Relaxed point defects in Ti7Sn3O20 (Cmmm)

Each is one defect in a periodic cell, named by the atoms that it adds and removes. Nearby atoms may have rearranged, and its site needn't be the most stable one. Unless it was free, the lattice is the bulk crystal's, which may come from another functional.

One O vacancy (O79Sn12Ti28, charge +2), loosely relaxed in r2SCAN:
119
Lattice="6.5727 -6.5723 0 -6.5727 -6.5723 0 0 0 -15.1533" pbc="T T T"
Ti -0.015 -6.567 -15.152
O 0.076 -11.861 -13.761
O 0.077 -1.287 -13.761
Ti -0.001 -9.856 -13.676
O 3.265 -8.552 -13.718
O -3.32 -8.502 -13.724
O -0.041 -7.874 -13.706
O -0.041 -5.275 -13.706
O -3.32 -4.646 -13.723
O 3.264 -4.597 -13.717
Ti -0.002 -3.283 -13.677
Ti 3.192 -6.57 -13.627
Ti -3.065 -6.57 -13.482
O -1.246 -9.877 -12.163
O 1.23 -9.853 -12.159
O -4.474 -6.574 -12.157
O 4.537 -6.574 -12.182
O -1.245 -3.269 -12.164
O 1.23 -3.293 -12.158
Sn -6.534 -6.574 -12.14
O -1.983 -6.573 -12.065
Sn 0.053 -6.574 -12.101
O 2.065 -6.574 -12.128
Sn -3.296 -3.298 -12.123
Sn 3.277 -3.277 -12.122
O 0.014 -11.837 -10.565
Ti -0.008 -9.861 -10.629
O -3.295 -8.535 -10.554
O 3.297 -8.533 -10.56
O 0.011 -7.899 -10.55
Ti 3.368 -6.574 -10.616
O 0.012 -5.246 -10.551
O -3.296 -4.612 -10.554
O 3.297 -4.614 -10.559
Ti -0.008 -3.286 -10.628
O 0.014 -1.31 -10.564
Ti -3.364 -6.574 -10.542
O -1.314 -9.867 -9.165
O 1.317 -9.866 -9.163
O -1.963 -6.573 -9.176
O 1.974 -6.573 -9.181
O -1.315 -3.28 -9.165
O 1.317 -3.28 -9.163
Ti 3.282 -9.855 -9.09
O -4.6 -6.573 -9.126
Ti 0.019 -6.573 -9.089
O 4.605 -6.573 -9.14
Ti 6.551 -6.573 -9.087
Ti 3.283 -3.29 -9.09
O -0.003 -11.914 -7.577
Sn -0.001 -9.857 -7.577
O -3.273 -8.623 -7.578
O 3.278 -8.622 -7.577
O 0.006 -7.805 -7.577
Sn -3.229 -6.573 -7.577
Sn 3.245 -6.573 -7.577
O 0.007 -5.34 -7.577
O -3.274 -4.523 -7.578
O 3.278 -4.524 -7.577
Sn -0.001 -3.289 -7.576
O -0.003 -1.232 -7.577
Ti 3.282 -9.855 -6.065
Ti 0.024 -6.573 -6.064
Ti 6.552 -6.573 -6.067
Ti 3.281 -3.29 -6.065
O -1.314 -9.867 -5.989
O 1.318 -9.866 -5.992
O -4.6 -6.573 -6.03
O -1.962 -6.573 -5.978
O 1.974 -6.573 -5.974
O 4.606 -6.573 -6.015
O -1.315 -3.28 -5.989
O 1.319 -3.279 -5.992
O 0.015 -11.837 -4.59
O -3.295 -8.535 -4.6
O 3.297 -8.533 -4.595
O 0.011 -7.9 -4.603
Ti -3.361 -6.573 -4.617
O 0.012 -5.246 -4.603
O -3.296 -4.612 -4.6
O 3.297 -4.613 -4.596
O 0.014 -1.31 -4.59
Ti -0.009 -9.861 -4.525
Ti 3.372 -6.573 -4.537
Ti -0.009 -3.286 -4.523
O -1.983 -6.573 -3.089
Sn 0.057 -6.574 -3.054
O -1.246 -9.878 -2.992
O 1.23 -9.853 -2.996
Sn -6.532 -6.573 -3.012
O -4.472 -6.575 -2.998
O 2.066 -6.574 -3.027
O 4.538 -6.574 -2.973
Sn -3.296 -3.297 -3.032
O -1.245 -3.27 -2.993
O 1.23 -3.293 -2.995
Sn 3.277 -3.278 -3.032
Ti -3.069 -6.571 -1.672
Ti 0 -9.852 -1.478
Ti 3.191 -6.569 -1.527
Ti 0.001 -3.286 -1.475
O 0.077 -11.861 -1.392
O 3.265 -8.552 -1.437
O -3.319 -8.502 -1.431
O -0.042 -7.874 -1.449
O -0.043 -5.275 -1.449
O -3.318 -4.647 -1.432
O 3.264 -4.597 -1.438
O 0.076 -1.288 -1.393
O -1.297 -9.876 -0.001
Ti 3.276 -9.856 -0.002
O 1.272 -9.831 -0.001
O -2.121 -6.574 -0.001
O 1.962 -6.574 -0.001
O 4.479 -6.574 -0.001
Ti 6.265 -6.569 -0.002
O -1.296 -3.272 0
O 1.273 -3.317 -0.002
Ti 3.28 -3.282 -0.001

One Ti vacancy (O80Sn12Ti27, charge -4), loosely relaxed in r2SCAN:
119
Lattice="6.5727 -6.5723 0 -6.5727 -6.5723 0 0 0 -15.1533" pbc="T T T"
Ti 0.001 -9.93 -13.696
O -3.3 -8.555 -13.696
O 3.303 -8.555 -13.696
O 0 -7.872 -13.703
Ti -3.341 -6.572 -13.738
Ti 3.339 -6.572 -13.737
O 0.001 -5.274 -13.703
O -3.301 -4.591 -13.696
O 3.302 -4.591 -13.696
Ti 0 -3.216 -13.697
O 0.001 -11.686 -13.546
O 0.001 -1.46 -13.546
Sn 0 -0.001 -12.2
O -1.255 -9.787 -12.09
O 1.256 -9.787 -12.09
O -4.517 -6.573 -12.131
O -2.043 -6.573 -12.109
Sn 0.001 -6.573 -12.136
O 2.045 -6.573 -12.11
O 4.518 -6.573 -12.131
O -1.255 -3.359 -12.09
O 1.256 -3.359 -12.09
Sn -3.286 -3.287 -12.11
Sn 3.287 -3.287 -12.111
Ti 0.001 -9.859 -10.662
Ti -3.272 -6.573 -10.667
Ti 3.275 -6.573 -10.667
Ti 0.001 -3.286 -10.663
O 0.001 -11.827 -10.56
O 0.001 -1.319 -10.56
O -3.302 -8.539 -10.535
O 3.304 -8.539 -10.535
O 0 -7.88 -10.526
O 0.001 -5.266 -10.526
O -3.302 -4.607 -10.534
O 3.303 -4.607 -10.534
O -4.61 -6.573 -9.15
O 4.61 -6.573 -9.151
O -1.321 -9.853 -9.145
O 1.322 -9.853 -9.145
O -1.979 -6.573 -9.145
Ti 0.001 -6.573 -9.095
O 1.98 -6.573 -9.145
Ti -3.285 -3.286 -9.086
O -1.321 -3.293 -9.145
O 1.322 -3.292 -9.145
Ti 3.287 -3.287 -9.086
Ti 0.001 -0.001 -9.115
O 0.001 -11.91 -7.578
Sn 0.001 -9.862 -7.577
O -3.289 -8.622 -7.578
O 3.291 -8.622 -7.577
O 0.001 -7.812 -7.578
Sn -3.304 -6.573 -7.578
Sn 3.305 -6.573 -7.578
O 0.001 -5.333 -7.578
O -3.29 -4.523 -7.578
O 3.291 -4.523 -7.577
Sn 0.001 -3.283 -7.577
O 0.001 -1.235 -7.578
Ti 0.001 -6.573 -6.06
Ti -3.285 -3.287 -6.069
Ti 3.287 -3.286 -6.069
O -1.321 -9.853 -6.01
O 1.323 -9.852 -6.01
O -4.609 -6.573 -6.004
O -1.979 -6.572 -6.01
O 1.98 -6.573 -6.01
O 4.611 -6.573 -6.005
O -1.321 -3.293 -6.01
O 1.323 -3.292 -6.01
Ti 0 0 -6.042
O 0.001 -11.826 -4.596
O -3.301 -8.539 -4.62
O 3.305 -8.539 -4.62
O 0 -7.879 -4.629
O 0.001 -5.266 -4.63
O -3.303 -4.607 -4.62
O 3.303 -4.607 -4.621
O 0 -1.319 -4.595
Ti 0.001 -9.86 -4.493
Ti -3.273 -6.573 -4.488
Ti 3.274 -6.573 -4.487
Ti 0.001 -3.286 -4.493
O -1.255 -9.787 -3.065
O 1.257 -9.785 -3.065
O -1.255 -3.36 -3.065
O 1.256 -3.358 -3.065
Sn -6.572 -6.571 -2.954
O -4.517 -6.574 -3.024
O -2.043 -6.572 -3.046
Sn 0.001 -6.573 -3.019
O 2.045 -6.574 -3.046
O 4.519 -6.572 -3.024
Sn -3.286 -3.287 -3.044
Sn 3.287 -3.287 -3.045
O 0.003 -11.685 -1.608
O -0.001 -1.46 -1.609
Ti 0.001 -9.931 -1.46
O -3.3 -8.555 -1.459
O 3.303 -8.555 -1.459
O 0.001 -7.873 -1.452
O 0.001 -5.274 -1.452
O -3.301 -4.591 -1.459
O 3.302 -4.591 -1.459
Ti 0.001 -3.216 -1.458
Ti -3.34 -6.572 -1.419
Ti 3.344 -6.572 -1.417
O -1.3 -9.838 -0.001
O 1.301 -9.837 -0.001
O -4.479 -6.573 -0.002
O -1.996 -6.573 -0.001
Ti 0.001 -6.573 -0.001
O 1.997 -6.574 -0.001
O 4.481 -6.573 0.001
Ti -3.286 -3.286 -0.001
O -1.3 -3.308 -0.001
O 1.302 -3.307 -0.001
Ti 3.287 -3.286 -0.001

One Sn vacancy (O80Sn11Ti28, charge -4), loosely relaxed in r2SCAN:
119
Lattice="6.5727 -6.5723 0 -6.5727 -6.5723 0 0 0 -15.1533" pbc="T T T"
Ti 0.002 -6.575 -15.151
Ti 0.001 -0.002 -14.972
O -0.001 -11.739 -13.823
O -0.001 -1.409 -13.823
Ti -0.001 -9.925 -13.653
O -3.306 -8.55 -13.716
O 3.306 -8.55 -13.715
O 0 -7.881 -13.737
O -0.001 -5.268 -13.736
O -3.306 -4.595 -13.716
O 3.305 -4.595 -13.716
Ti -0.001 -3.226 -13.655
Ti -3.391 -6.577 -13.589
Ti 3.395 -6.577 -13.586
O -2.041 -6.574 -12.154
O 2.039 -6.574 -12.153
O -1.245 -9.834 -12.146
O 1.245 -9.834 -12.146
O -4.49 -6.574 -12.144
Sn -0.001 -6.574 -12.142
O 4.49 -6.574 -12.141
Sn -3.287 -3.286 -12.127
O -1.246 -3.312 -12.146
O 1.245 -3.312 -12.146
Sn 3.286 -3.287 -12.127
Ti -3.381 -6.571 -10.678
Ti 3.375 -6.571 -10.675
Ti 0.001 -9.929 -10.636
O -3.311 -8.545 -10.555
O 3.31 -8.546 -10.555
O 0 -7.885 -10.554
O -0.001 -5.263 -10.553
O -3.311 -4.601 -10.556
O 3.31 -4.6 -10.556
Ti 0.001 -3.217 -10.639
O -0.001 -11.734 -10.433
O 0 -1.412 -10.432
Ti -0.001 -13.142 -9.281
O -1.964 -6.573 -9.152
O 1.965 -6.573 -9.154
O -1.336 -9.808 -9.136
O 1.335 -9.809 -9.136
O -4.592 -6.573 -9.146
Ti -0.002 -6.572 -9.146
O 4.591 -6.574 -9.145
Ti -3.286 -3.286 -9.09
O -1.336 -3.337 -9.137
O 1.335 -3.337 -9.137
Ti 3.286 -3.286 -9.09
O 0 -11.901 -7.565
Sn 0 -9.862 -7.578
O -3.303 -8.625 -7.569
O 3.302 -8.626 -7.569
O 0 -7.813 -7.562
Sn -3.262 -6.573 -7.585
Sn 3.26 -6.573 -7.584
O 0 -5.333 -7.563
O -3.302 -4.521 -7.569
O 3.301 -4.521 -7.569
Sn 0 -3.286 -7.577
O 0 -1.245 -7.566
Ti -0.001 -6.575 -6.086
Ti -3.287 -3.289 -6.071
Ti 3.287 -3.288 -6.071
Ti -0.002 -0.001 -6.146
O -1.322 -9.854 -5.995
O 1.322 -9.854 -5.994
O -4.592 -6.573 -6.002
O -1.97 -6.573 -5.993
O 1.97 -6.573 -5.993
O 4.592 -6.573 -6.002
O -1.322 -3.293 -5.995
O 1.322 -3.293 -5.994
O -0.001 -11.822 -4.598
O -3.289 -8.541 -4.605
O 3.289 -8.541 -4.605
O -0.001 -7.895 -4.608
O 0 -5.251 -4.606
O -3.289 -4.605 -4.605
O 3.289 -4.605 -4.605
O -0.001 -1.325 -4.599
Ti 0 -9.877 -4.502
Ti -3.311 -6.574 -4.493
Ti 3.308 -6.574 -4.492
Ti 0 -3.272 -4.504
O -1.244 -9.851 -3.022
O 1.244 -9.851 -3.023
O -4.524 -6.574 -3.029
O -2.052 -6.574 -3.012
Sn -0.001 -6.574 -3.039
O 2.051 -6.574 -3.012
O 4.523 -6.574 -3.029
Sn -3.286 -3.287 -3.039
O -1.244 -3.295 -3.023
O 1.244 -3.295 -3.023
Sn 3.286 -3.287 -3.039
Sn 0 -0.002 -3.013
O 0 -11.816 -1.459
O -3.303 -8.551 -1.457
O 3.302 -8.551 -1.457
O 0 -7.887 -1.467
O -0.001 -5.26 -1.467
O -3.303 -4.595 -1.456
O 3.302 -4.595 -1.456
O -0.001 -1.331 -1.457
Ti -0.001 -9.893 -1.447
Ti -3.254 -6.579 -1.413
Ti 3.256 -6.579 -1.412
Ti 0 -3.257 -1.448
O -1.299 -9.822 -0.027
O 1.299 -9.822 -0.027
O -4.569 -6.573 -0.012
O -2.004 -6.573 -0.033
O 2.003 -6.573 -0.034
O 4.567 -6.573 -0.011
Ti -3.288 -3.294 -0.008
O -1.298 -3.326 -0.027
O 1.298 -3.326 -0.027
Ti 3.286 -3.294 -0.008

One interstitial O atom (O81Sn12Ti28, charge -2), loosely relaxed in r2SCAN:
121
Lattice="6.5727 -6.5723 0 -6.5727 -6.5723 0 0 0 -15.1533" pbc="T T T"
O -2.017 -6.578 -15.15
O -1.292 -9.863 -15.132
O -4.572 -6.581 -15.148
O 4.582 -6.579 -15.112
Ti -3.27 -3.393 -15.125
O -1.29 -3.308 -15.136
O 3.087 -8.577 -13.89
O 3.095 -4.6 -13.855
O 0.03 -11.834 -13.713
Ti 0.056 -9.828 -13.667
O -3.28 -8.577 -13.671
O 0.024 -7.883 -13.731
O 0.025 -5.273 -13.727
O -3.282 -4.588 -13.667
Ti 0.061 -3.274 -13.66
O 0.012 -1.322 -13.706
Ti -3.357 -6.644 -13.621
Ti 3.399 -6.608 -13.556
O -4.578 -6.59 -12.152
O -1.159 -9.751 -12.148
O 1.301 -9.834 -12.147
Sn 3.393 -9.681 -12.127
O 4.372 -7.681 -12.14
O -2.052 -6.585 -12.139
Sn -0.005 -6.579 -12.126
O 2.029 -6.579 -12.148
Sn 6.368 -6.572 -12.127
O 4.415 -5.538 -12.142
Sn 3.398 -3.481 -12.126
O -1.154 -3.419 -12.149
O 1.302 -3.312 -12.148
Ti -3.291 -6.596 -10.65
Ti 3.398 -6.596 -10.729
O 0.033 -11.835 -10.552
Ti 0.111 -9.845 -10.631
O -3.291 -8.575 -10.598
O -3.294 -4.586 -10.603
Ti 0.105 -3.296 -10.632
O 0.015 -1.325 -10.563
O 0.023 -7.897 -10.544
O 0.023 -5.264 -10.546
O 3.092 -8.563 -10.377
O 3.104 -4.602 -10.403
O -1.335 -9.86 -9.177
O -1.988 -6.579 -9.184
O 4.61 -6.578 -9.196
O -1.332 -3.304 -9.177
O 1.273 -9.929 -9.111
Ti -3.265 -9.838 -9.109
Ti -6.541 -6.561 -9.097
O -4.601 -6.582 -9.144
Ti 0.072 -6.562 -9.093
O 1.957 -6.576 -9.144
Ti -3.264 -3.358 -9.117
O 1.275 -3.238 -9.114
O -0.031 -11.923 -7.578
Sn -0.055 -9.87 -7.567
O -3.303 -8.617 -7.552
O 3.284 -8.63 -7.562
O -0.025 -7.818 -7.574
Sn -3.259 -6.575 -7.57
Sn 3.286 -6.576 -7.601
O -0.025 -5.342 -7.573
O 3.285 -4.523 -7.565
Sn -0.055 -3.291 -7.568
O -0.031 -1.241 -7.578
O -3.303 -4.538 -7.546
Ti 3.23 -9.828 -6.082
Ti -0.025 -6.6 -6.072
Ti 6.53 -6.605 -6.071
Ti 3.228 -3.285 -6.078
O -1.346 -9.867 -5.982
O 1.282 -9.866 -6
O -4.618 -6.581 -6.005
O -1.97 -6.581 -5.981
O 1.959 -6.579 -6.007
O 4.588 -6.58 -6.004
O -1.346 -3.296 -5.981
O 1.285 -3.296 -6.001
O -0.017 -11.836 -4.608
O -3.317 -8.547 -4.605
O 3.251 -8.542 -4.605
O -0.006 -7.904 -4.604
O -0.006 -5.262 -4.598
O -3.317 -4.615 -4.599
O 3.251 -4.618 -4.605
O -0.017 -1.334 -4.614
Ti -0.047 -9.886 -4.51
Ti -3.37 -6.56 -4.504
Ti 3.246 -6.564 -4.501
Ti -0.047 -3.32 -4.505
O -1.269 -9.87 -3.022
O 1.204 -9.868 -3.01
Sn 3.25 -9.861 -3.039
O -4.547 -6.583 -3.019
O -2.055 -6.584 -3.013
Sn -0.006 -6.588 -3.037
O 2.04 -6.581 -3
O 4.514 -6.581 -3.026
O -1.266 -3.293 -3.02
O 1.206 -3.293 -3.011
Sn 3.25 -3.295 -3.04
Sn -0.016 -0.017 -3.042
O -0.031 -11.852 -1.454
Ti -0.015 -9.843 -1.464
O 3.296 -8.554 -1.467
O -3.307 -8.54 -1.47
O -0.022 -7.9 -1.451
O -0.021 -5.267 -1.458
O -3.307 -4.619 -1.478
O 3.294 -4.599 -1.456
Ti -0.021 -3.272 -1.455
Ti -3.188 -6.595 -1.441
Ti 3.313 -6.633 -1.42
O -0.03 -1.315 -1.446
O 1.246 -9.925 -0.051
O 2.001 -6.578 -0.032
Ti -6.517 -6.533 -0.01
Ti 0.098 -6.539 -0.002
Ti 3.305 -3.304 -0.015
O 1.252 -3.247 -0.045

One interstitial O atom (O81Sn12Ti28, charge -1, atomic moments summing to 0.9 μB), loosely relaxed in r2SCAN:
121
Lattice="6.5727 -6.5723 0 -6.5727 -6.5723 0 0 0 -15.1533" pbc="T T T"
O -1.303 -9.875 -15.14
O 4.579 -6.577 -15.117
Ti 0.101 -6.537 -15.148
Ti -3.284 -3.367 -15.14
O -1.303 -3.302 -15.144
O 3.129 -8.594 -13.803
O 3.129 -4.571 -13.781
O 0.046 -11.844 -13.721
Ti -0.005 -9.842 -13.677
O -3.296 -8.551 -13.699
O 0.013 -7.896 -13.72
Ti -3.304 -6.623 -13.654
O 0.014 -5.275 -13.717
O -3.299 -4.61 -13.695
Ti -0.002 -3.267 -13.677
O 0.032 -1.324 -13.719
Ti 3.401 -6.6 -13.585
O -1.239 -9.813 -12.152
O 4.505 -5.646 -12.153
O -1.238 -3.358 -12.152
O 1.232 -9.873 -12.145
Sn 3.292 -9.812 -12.124
O 4.48 -7.544 -12.141
O -4.534 -6.584 -12.149
O -2.039 -6.583 -12.141
Sn 0.018 -6.584 -12.124
O 2.059 -6.58 -12.147
Sn 6.534 -6.58 -12.124
O 1.231 -3.283 -12.146
Sn 3.291 -3.334 -12.123
Ti 3.399 -6.583 -10.71
Ti 0.039 -9.856 -10.63
O -3.307 -8.542 -10.565
Ti -3.262 -6.584 -10.635
O 0.009 -5.263 -10.551
O -3.308 -4.61 -10.566
Ti 0.034 -3.29 -10.631
O 0.039 -11.837 -10.544
O 3.128 -8.58 -10.468
O 0.008 -7.903 -10.549
O 3.141 -4.577 -10.48
O 0.032 -1.326 -10.546
O -1.346 -9.868 -9.166
O -1.974 -6.577 -9.169
O 1.973 -6.576 -9.168
O 4.606 -6.578 -9.193
O -1.346 -3.295 -9.167
O 1.268 -9.902 -9.131
Ti -6.527 -6.566 -9.088
O -4.596 -6.578 -9.136
Ti 0.066 -6.565 -9.094
Ti -3.291 -3.316 -9.099
O 1.269 -3.264 -9.134
Ti 3.284 -3.289 -9.096
O -0.024 -11.921 -7.575
Sn -0.046 -9.868 -7.57
O -3.304 -8.622 -7.559
O 3.275 -8.629 -7.571
O -0.011 -7.817 -7.577
Sn -3.264 -6.576 -7.568
Sn 3.282 -6.577 -7.599
O -0.01 -5.344 -7.577
O -3.305 -4.533 -7.557
O 3.276 -4.525 -7.575
Sn -0.046 -3.292 -7.57
O -0.023 -1.242 -7.577
Ti 3.233 -9.847 -6.072
Ti -0.027 -6.598 -6.069
Ti 6.527 -6.601 -6.066
Ti 3.231 -3.284 -6.069
O -1.341 -9.866 -5.986
O 1.29 -9.867 -6
O -4.612 -6.581 -6
O -1.966 -6.581 -5.985
O 1.966 -6.581 -6.004
O 4.589 -6.582 -6.007
O -1.341 -3.298 -5.986
O 1.291 -3.296 -6.001
O -0.015 -11.837 -4.607
O -3.31 -8.547 -4.607
O 3.261 -8.544 -4.602
O -0.003 -7.906 -4.603
O -0.002 -5.265 -4.598
O -3.311 -4.615 -4.603
O 3.26 -4.617 -4.604
O -0.016 -1.336 -4.611
Ti -0.051 -9.883 -4.515
Ti -3.368 -6.568 -4.508
Ti 3.242 -6.571 -4.506
Ti -0.049 -3.318 -4.513
O -1.264 -9.869 -3.02
O 1.213 -9.868 -3.008
Sn 3.26 -9.866 -3.037
O -4.543 -6.585 -3.018
O -2.054 -6.584 -3.013
Sn -0.007 -6.588 -3.034
O 2.042 -6.584 -2.996
O 4.512 -6.583 -3.013
O -1.262 -3.299 -3.018
O 1.213 -3.296 -3.009
Sn 3.259 -3.295 -3.04
Sn -0.018 -0.018 -3.041
O -0.021 -11.851 -1.454
Ti 0.003 -9.84 -1.474
O 3.285 -8.556 -1.451
O -3.307 -8.548 -1.463
Ti -3.206 -6.606 -1.457
O -3.309 -4.616 -1.468
Ti -0.003 -3.271 -1.469
O -0.011 -7.9 -1.446
Ti 3.313 -6.627 -1.432
O -0.008 -5.273 -1.449
O 3.282 -4.603 -1.449
O -0.022 -1.321 -1.447
O 1.243 -9.903 -0.033
O -4.565 -6.581 -0.006
O -2.012 -6.579 -0.001
O 2.016 -6.579 -0.002
Ti -6.5 -6.531 -0.012
O 1.245 -3.271 -0.028
Ti 3.293 -3.326 -0.014

One interstitial Ti atom (O80Sn12Ti29, charge +4), loosely relaxed in r2SCAN:
121
Lattice="6.5727 -6.5723 0 -6.5727 -6.5723 0 0 0 -15.1533" pbc="T T T"
O 3.466 -8.544 -13.844
O -0.208 -1.301 -13.843
O -3.266 -8.542 -13.714
O -0.049 -7.876 -13.713
O 0.05 -5.3 -13.677
O 3.205 -4.546 -13.678
O 0.027 -11.8 -13.643
Ti -0.047 -9.785 -13.577
Ti -3.266 -6.635 -13.575
Ti 3.113 -6.417 -13.618
O -3.342 -4.619 -13.641
Ti 0.143 -3.431 -13.617
O 1.249 -9.773 -12.186
O -4.566 -6.645 -12.185
O 4.474 -6.544 -12.176
O -1.218 -3.3 -12.175
O -1.25 -9.855 -12.141
Sn -3.286 -9.814 -12.074
Sn 3.31 -9.8 -12.121
O -2.063 -6.564 -12.141
Sn -0.026 -6.604 -12.072
O 2.011 -6.622 -12.145
Sn 6.516 -6.614 -12.121
O 1.247 -3.225 -12.144
O 0.006 -11.83 -10.577
Ti 0.005 -9.877 -10.579
Ti -3.324 -6.536 -10.579
Ti 3.335 -6.546 -10.597
O -0.001 -5.245 -10.557
O -3.319 -4.586 -10.579
O 3.261 -4.601 -10.558
Ti -0.078 -3.297 -10.595
O -0.044 -1.324 -10.552
O -3.286 -8.511 -10.528
O 3.305 -8.521 -10.55
O -0.025 -7.906 -10.528
O -1.322 -9.879 -9.179
O 1.306 -9.861 -9.15
O 1.953 -6.574 -9.168
O 4.588 -6.552 -9.154
O -1.99 -6.541 -9.181
O -1.326 -3.295 -9.153
O 1.307 -3.273 -9.168
Ti 0 -13.14 -9.082
Ti 3.262 -9.853 -9.082
O -4.616 -6.558 -9.149
Ti 0.01 -6.57 -9.078
Ti 3.249 -3.276 -9.08
O -0.014 -11.908 -7.577
Sn -0.042 -9.857 -7.577
O -3.281 -8.613 -7.577
O 3.277 -8.619 -7.577
O -0.031 -7.809 -7.577
Sn -3.268 -6.565 -7.577
Sn 3.251 -6.567 -7.577
O -0.007 -5.335 -7.577
O -3.295 -4.513 -7.577
O 3.268 -4.514 -7.577
Sn 0.008 -3.284 -7.577
O -0.015 -1.231 -7.577
Ti -0.001 -13.14 -6.072
Ti 3.263 -9.854 -6.072
Ti 0.009 -6.571 -6.076
Ti 3.251 -3.277 -6.074
O -1.322 -9.878 -5.975
O 1.306 -9.862 -6.003
O -4.616 -6.558 -6.004
O 1.952 -6.574 -5.986
O 4.587 -6.552 -6
O -1.99 -6.54 -5.972
O -1.326 -3.295 -6
O 1.307 -3.273 -5.986
O 0.006 -11.831 -4.577
Ti 0.006 -9.877 -4.575
O -3.287 -8.511 -4.627
O 3.304 -8.521 -4.605
O -0.025 -7.906 -4.626
Ti -3.326 -6.536 -4.574
Ti 3.333 -6.546 -4.557
O -0.001 -5.244 -4.597
O -3.319 -4.586 -4.575
O 3.261 -4.601 -4.596
Ti -0.077 -3.298 -4.559
O -0.044 -1.323 -4.602
Sn -3.285 -9.814 -3.081
Sn -0.027 -6.604 -3.082
O -1.25 -9.854 -3.013
O 1.249 -9.773 -2.969
Sn 3.311 -9.8 -3.034
O -4.566 -6.645 -2.97
O -2.063 -6.564 -3.014
O 2.01 -6.622 -3.01
Sn 6.516 -6.613 -3.032
O 4.474 -6.544 -2.979
O -1.217 -3.3 -2.98
O 1.248 -3.225 -3.01
Ti -0.047 -9.785 -1.578
Ti -3.266 -6.635 -1.579
O 0.027 -11.799 -1.511
Ti 3.113 -6.417 -1.537
O 0.05 -5.3 -1.477
O -3.342 -4.619 -1.514
O 3.205 -4.546 -1.476
Ti 0.144 -3.431 -1.537
O -3.266 -8.541 -1.441
O -0.049 -7.876 -1.441
O 3.465 -8.544 -1.31
O -0.208 -1.302 -1.311
Ti 0.241 -12.811 -0.002
O -1.311 -9.885 -0.001
O 1.226 -9.899 0
Ti -3.184 -9.824 -0.001
Ti 4.915 -8.204 -0.001
Ti -0.13 -6.596 0
O 1.976 -6.583 -0.001
O -4.54 -6.519 -0.001
O -2.007 -6.533 -0.001
O 4.537 -6.384 0
Ti -3.556 -3.617 -0.001
O -1.288 -3.457 0
O 1.274 -3.264 -0.001

One interstitial Sn atom (O80Sn13Ti28, charge +4), loosely relaxed in r2SCAN:
121
Lattice="6.5727 -6.5723 0 -6.5727 -6.5723 0 0 0 -15.1533" pbc="T T T"
O 1.974 -6.554 -15.149
O 1.239 -3.285 -15.137
Ti 0.016 -9.8 -13.763
O -3.321 -8.522 -13.757
O -0.06 -7.88 -13.769
Ti 3.23 -6.65 -13.809
Ti -3.362 -6.6 -13.763
Ti -0.016 -3.187 -13.801
O -0.106 -11.788 -13.749
O 3.266 -8.575 -13.69
O -0.151 -5.214 -13.697
O -3.239 -4.612 -13.749
O 3.357 -4.604 -13.687
O -0.024 -1.271 -13.685
O 1.919 -6.527 -12.32
Sn 0.007 -13.018 -12.165
O 1.189 -9.903 -12.163
Sn -3.26 -9.765 -12.17
Sn -0.099 -6.625 -12.181
O -4.542 -6.482 -12.164
Sn -3.361 -3.387 -12.168
O 1.266 -3.328 -12.245
O -1.252 -9.782 -12.135
O -2.099 -6.598 -12.136
O 4.538 -6.797 -11.96
O -1.283 -3.056 -11.876
Ti -0.065 -9.788 -10.704
Ti -3.295 -6.601 -10.7
Sn 2.957 -6.39 -10.666
Ti 0.342 -3.531 -10.698
O 3.086 -8.564 -10.564
O -3.383 -8.49 -10.555
O 0.043 -7.876 -10.55
O 0.033 -5.31 -10.59
O 3.203 -4.451 -10.576
O 0.155 -1.272 -10.561
O -0.062 -11.795 -10.532
O -3.303 -4.59 -10.534
Ti -1.622 -1.708 -10.381
O -1.349 -9.786 -9.162
O 4.582 -6.761 -9.224
O -2.001 -6.585 -9.167
O -1.338 -3.118 -9.219
O 1.222 -9.921 -9.106
O -4.577 -6.462 -9.108
O 1.29 -3.313 -9.114
Ti 0.174 -12.931 -8.998
Ti 3.038 -10.054 -8.991
Ti -3.235 -9.811 -9.009
Ti -0.112 -6.603 -8.99
O 1.882 -6.52 -9.025
O 3.224 -8.655 -7.611
O -3.336 -8.614 -7.559
O -0.114 -5.299 -7.586
O 3.333 -4.529 -7.614
Sn -0.03 -3.24 -7.555
O 0.009 -1.182 -7.614
O -0.086 -11.853 -7.541
Sn -0.09 -9.814 -7.529
O -0.052 -7.785 -7.55
Sn -3.263 -6.588 -7.531
Sn 3.267 -6.596 -7.541
O -3.278 -4.55 -7.532
O -1.372 -9.83 -5.964
O 1.281 -9.838 -6.002
Ti 3.254 -9.773 -6.02
O -4.636 -6.56 -6.001
O -1.987 -6.575 -5.96
O 4.573 -6.603 -5.993
Ti -0.024 -6.521 -6.002
O 1.935 -6.542 -5.988
O 1.287 -3.297 -5.997
Ti 3.254 -3.284 -6.004
O -1.346 -3.228 -6
Ti -0.015 -0.047 -6.021
O -0.039 -11.809 -4.616
O -3.339 -8.532 -4.611
O 3.246 -8.529 -4.591
O -0.018 -7.873 -4.607
O -0.041 -5.233 -4.582
O -3.312 -4.593 -4.614
O 3.257 -4.599 -4.587
O -0.023 -1.304 -4.593
Ti -0.006 -9.856 -4.523
Ti -3.329 -6.532 -4.523
Ti 3.253 -6.537 -4.521
Ti -0.026 -3.281 -4.523
Sn -0.03 -13.103 -3.03
O 1.207 -9.851 -3.014
Sn 3.254 -9.871 -3.031
Sn -3.313 -9.827 -3.022
O -1.267 -9.833 -3.013
O -4.562 -6.553 -3.018
O -2.089 -6.576 -3.01
Sn -0.041 -6.578 -3.018
O 2.011 -6.564 -3.021
O 4.493 -6.563 -3.015
O -1.268 -3.266 -3.018
O 1.21 -3.269 -3.02
Ti -0.046 -9.785 -1.526
O 3.242 -8.537 -1.458
Ti -3.33 -6.626 -1.526
Ti 3.247 -6.602 -1.541
O -0.031 -5.235 -1.457
O 3.245 -4.597 -1.456
Ti -0.027 -3.232 -1.537
O -0.018 -1.294 -1.456
O -0.039 -11.807 -1.44
O -3.335 -8.539 -1.431
O -0.026 -7.869 -1.431
O -3.311 -4.597 -1.442
Ti -0.05 -13.089 -0.039
O 1.264 -9.852 -0.003
O -1.312 -9.845 -0.027
O -2.052 -6.563 -0.03
O 4.53 -6.595 -0.032
O -4.62 -6.546 -0.001
Ti -0.115 -6.454 -0.003
Ti 3.323 -3.388 -0.001
Ti -3.304 -3.313 -0.044
O -1.309 -3.232 -0.027
